Relaxed crystal structures

CsFeTiO4 (R-3m), relaxed in r2SCAN+U:
{"group": "R-3m", "cell": {"a": 6.035, "c": 28.816}, "sites": [["Cs", "6c", 0, 0, 0.2965], ["Fe", "6c", 0, 0, 0.0632], ["Ti", "6c", 0, 0, 0.4367], ["O", "3a", 0, 0, 0], ["O", "3b", 0, 0, 0.5], ["O", "18h", 0.1732, 0.8268, 0.0795]]}

Cs2Fe2V2O9 (P-3m1), relaxed in r2SCAN+U:
{"group": "P-3m1", "cell": {"a": 5.981, "c": 8.398}, "sites": [["Cs", "2d", "1/3", "2/3", 0.8793], ["Fe", "2c", 0, 0, 0.2172], ["V", "2d", "1/3", "2/3", 0.3444], ["O", "1a", 0, 0, 0], ["O", "2d", "1/3", "2/3", 0.5363], ["O", "6i", 0.1765, 0.8235, 0.2662]]}

Cs2Fe2O(AsO4)2 (P-3m1), relaxed in r2SCAN+U:
{"group": "P-3m1", "cell": {"a": 5.861, "c": 8.307}, "sites": [["Cs", "2d", "1/3", "2/3", 0.1098], ["Fe", "2c", 0, 0, 0.2202], ["As", "2d", "1/3", "2/3", 0.6461], ["O", "1a", 0, 0, 0], ["O", "2d", "1/3", "2/3", 0.4506], ["O", "6i", 0.182, 0.818, 0.7383]]}

K2Fe2O(AsO4)2 (P-1), relaxed in r2SCAN+U:
{"group": "P-1", "cell": {"a": 5.417, "b": 5.686, "c": 7.614, "alpha": 76.63, "beta": 75.48, "gamma": 69.77}, "sites": [["K", "2i", 0.303, 0.3385, 0.8955], ["Fe", "2i", 0.0014, 0.0707, 0.7516], ["As", "2i", 0.3471, 0.2791, 0.3453], ["O", "1a", 0, 0, 0], ["O", "2i", 0.2114, 0.276, 0.5684], ["O", "2i", 0.2386, 0.5616, 0.2094], ["O", "2i", 0.281, 0.0605, 0.2575], ["O", "2i", 0.3176, 0.7753, 0.6882]]}

KFe2SbO5 (R3), relaxed in r2SCAN+U:
{"group": "R3", "cell": {"a": 5.239, "c": 35.015}, "sites": [["K", "3a", 0, 0, 0.3273], ["K", "3a", 0, 0, 0.6733], ["Fe", "3a", 0, 0, 0.0566], ["Fe", "3a", 0, 0, 0.9505], ["Fe", "3a", 0, 0, 0.4319], ["Fe", "3a", 0, 0, 0.7668], ["Sb", "3a", 0, 0, 0.1573], ["Sb", "3a", 0, 0, 0.5728], ["O", "3a", 0, 0, 0.0034], ["O", "9b", 0.355, 0.0008, 0.0677], ["O", "9b", 0.6683, -0.0003, 0.1302], ["O", "9b", 0.6724, 0.0291, 0.9373]]}

K2Fe4UO10 (R3), relaxed in r2SCAN+U:
{"group": "R3", "cell": {"a": 5.254, "c": 27.533}, "sites": [["K", "3a", 0, 0, 0.337], ["K", "3a", 0, 0, 0.6568], ["Fe", "3a", 0, 0, 0.0679], ["Fe", "3a", 0, 0, 0.9329], ["Fe", "3a", 0, 0, 0.4565], ["Fe", "3a", 0, 0, 0.7868], ["U", "3a", 0, 0, 0.2038], ["O", "3a", 0, 0, 0.0002], ["O", "9b", 0.3536, -0.0014, 0.0814], ["O", "9b", 0.6673, 0.0024, 0.1608], ["O", "9b", 0.3063, 1.0062, 0.2516]]}

KBiFe2O5 (R3), relaxed in r2SCAN+U:
{"group": "R3", "cell": {"a": 5.294, "c": 33.739}, "sites": [["K", "3a", 0, 0, 0.3243], ["K", "3a", 0, 0, 0.6709], ["Fe", "3a", 0, 0, 0.0562], ["Fe", "3a", 0, 0, 0.9465], ["Fe", "3a", 0, 0, 0.4328], ["Fe", "3a", 0, 0, 0.7681], ["Bi", "3a", 0, 0, 0.1621], ["Bi", "3a", 0, 0, 0.5643], ["O", "3a", 0, 0, 0.0013], ["O", "9b", 0.3512, 0.0012, 0.0683], ["O", "9b", 0.6492, -0.0012, 0.1334], ["O", "9b", 0.6703, 0.0172, 0.9323]]}

K2Fe2Sn3O10 (R3), relaxed in r2SCAN+U:
{"group": "R3", "cell": {"a": 5.404, "c": 27.187}, "sites": [["K", "3a", 0, 0, 0.331], ["K", "3a", 0, 0, 0.6424], ["Fe", "3a", 0, 0, 0.0666], ["Fe", "3a", 0, 0, 0.9298], ["Sn", "3a", 0, 0, 0.46], ["Sn", "3a", 0, 0, 0.7899], ["Sn", "3a", 0, 0, 0.2081], ["O", "3a", 0, 0, 0.0006], ["O", "9b", 0.3578, -0.0033, 0.0806], ["O", "9b", 0.6768, 0.0031, 0.1596], ["O", "9b", 0.3149, 0.0214, 0.2492]]}
